Relaxed surfaces of Au5Be10Rh7 (Amm2)

Miller indices refer to the conventional cell with roughly a = 4.0 Å, b = 4.0 Å, c = 32.2 Å. A slab's termination, or an adsorbate's site, needn't be the most stable one. Unless it was free, the lattice is the bulk crystal's, which may come from another functional.

A (001) slab (Au5Be10Rh7), relaxed in RPBE with the first 10 atoms held:
22
Lattice="4.0332 0 0 0 4.0332 0 0 0 28.4668" pbc="T T F"
Be 2.017 0 11.423
Be 0 2.017 11.421
Rh 0 0 12.789
Rh 2.017 2.017 12.794
Be 2.017 0 14.071
Be 0 2.017 14.071
Rh 0 0 15.615
Au 2.017 2.017 15.604
Be 2.017 0 17.123
Be 0 2.017 17.123
Au 0 0 7.154
Au 2.017 2.017 7.174
Be 2.017 0 8.785
Be 0 2.017 8.785
Rh 0 0 10.028
Rh 2.017 2.017 10.044
Rh 0 0 18.431
Rh 2.017 2.017 18.415
Be 2.017 0 19.712
Be 0 2.017 19.713
Au 0 0 21.321
Au 2.017 2.017 21.312

A (001) slab with H added as an adsorbate (Au10Be20HRh14), relaxed in RPBE with the first 32 atoms held:
45
Lattice="4.0332 4.0332 0 -4.0332 4.0332 0 0 0 28.4668" pbc="T T F"
Au 0 0 5.904
Au -2.017 2.017 5.924
Au 2.017 2.017 5.924
Au 0 4.033 5.904
Be 0 2.017 7.535
Be -2.017 4.033 7.535
Be 2.017 4.033 7.535
Be 0 6.05 7.535
Rh 0 0 8.778
Rh -2.017 2.017 8.794
Rh 2.017 2.017 8.794
Rh 0 4.033 8.778
Be 0 2.017 10.171
Be -2.017 4.033 10.173
Be 2.017 4.033 10.173
Be 0 6.05 10.171
Rh 0 0 11.539
Rh -2.017 2.017 11.544
Rh 2.017 2.017 11.544
Rh 0 4.033 11.539
Be 0 2.017 12.821
Be -2.017 4.033 12.821
Be 2.017 4.033 12.821
Be 0 6.05 12.821
Rh 0 0 14.365
Au -2.017 2.017 14.354
Au 2.017 2.017 14.354
Rh 0 4.033 14.365
Be 0 2.017 15.873
Be -2.017 4.033 15.873
Be 2.017 4.033 15.873
Be 0 6.05 15.873
Rh -2.016 6.05 17.146
Rh 0.001 0 17.176
Rh -2.016 2.017 17.208
Rh 0.001 4.033 17.176
Be -0.004 2.017 18.434
Be -2.016 4.028 18.434
Be 2.017 4.039 18.434
Be 0.006 6.05 18.434
Au 0 0 20.03
Au 0 4.033 20.03
Au -2.016 6.05 20.026
Au -2.016 2.017 20.093
H -2.014 2.017 21.71

A (001) slab with H added as an adsorbate (Au10Be20HRh14), relaxed in RPBE with the first 32 atoms held:
45
Lattice="4.0332 4.0332 0 -4.0332 4.0332 0 0 0 28.4668" pbc="T T F"
Au 0 0 5.896
Au -2.017 2.017 5.904
Au 2.017 2.017 5.904
Au 0 4.033 5.896
Be 0 2.017 7.504
Be -2.017 4.033 7.505
Be 2.017 4.033 7.505
Be 0 6.05 7.504
Rh 0 0 8.786
Rh -2.017 2.017 8.802
Rh 2.017 2.017 8.802
Rh 0 4.033 8.786
Be 0 2.017 10.094
Be -2.017 4.033 10.094
Be 2.017 4.033 10.094
Be 0 6.05 10.094
Rh 0 0 11.602
Au -2.017 2.017 11.612
Au 2.017 2.017 11.612
Rh 0 4.033 11.602
Be 0 2.017 13.146
Be -2.017 4.033 13.146
Be 2.017 4.033 13.146
Be 0 6.05 13.146
Rh 0 0 14.428
Rh -2.017 2.017 14.423
Rh 2.017 2.017 14.423
Rh 0 4.033 14.428
Be 0 2.017 15.795
Be -2.017 4.033 15.794
Be 2.017 4.033 15.794
Be 0 6.05 15.795
Rh -0.001 0 17.186
Rh 2.016 2.017 17.166
Rh -0.001 4.033 17.186
Rh 2.016 6.05 17.205
Be -0.031 2.017 18.425
Be -2.017 4.004 18.425
Be 2.016 4.063 18.425
Be 0.028 6.05 18.425
Au 2.014 2.017 20.009
Au -0.003 4.033 20.031
Au 4.03 4.034 20.031
Au 2.013 6.05 20.111
H 2.011 6.05 21.732

A (001) slab with H added as an adsorbate (Au10Be20HRh14), relaxed in RPBE with the first 32 atoms held:
45
Lattice="4.0332 4.0332 0 -4.0332 4.0332 0 0 0 28.4668" pbc="T T F"
Au 0 0 5.904
Au -2.017 2.017 5.924
Au 2.017 2.017 5.924
Au 0 4.033 5.904
Be 0 2.017 7.535
Be -2.017 4.033 7.535
Be 2.017 4.033 7.535
Be 0 6.05 7.535
Rh 0 0 8.778
Rh -2.017 2.017 8.794
Rh 2.017 2.017 8.794
Rh 0 4.033 8.778
Be 0 2.017 10.171
Be -2.017 4.033 10.173
Be 2.017 4.033 10.173
Be 0 6.05 10.171
Rh 0 0 11.539
Rh -2.017 2.017 11.544
Rh 2.017 2.017 11.544
Rh 0 4.033 11.539
Be 0 2.017 12.821
Be -2.017 4.033 12.821
Be 2.017 4.033 12.821
Be 0 6.05 12.821
Rh 0 0 14.365
Au -2.017 2.017 14.354
Au 2.017 2.017 14.354
Rh 0 4.033 14.365
Be 0 2.017 15.873
Be -2.017 4.033 15.873
Be 2.017 4.033 15.873
Be 0 6.05 15.873
Rh 0.002 0.002 17.184
Rh 2.016 2.016 17.171
Rh 0.005 4.038 17.18
Rh 2.011 6.044 17.16
Be 0 2.017 18.402
Be -2.017 4.033 18.402
Be 2.053 4 18.468
Be -0.033 6.086 18.468
Au 0.01 4.044 20.022
Au 2.008 6.041 20.016
Au 0.013 0.013 20.118
Au 2.01 2.01 20.114
H 1.037 1.037 21.279
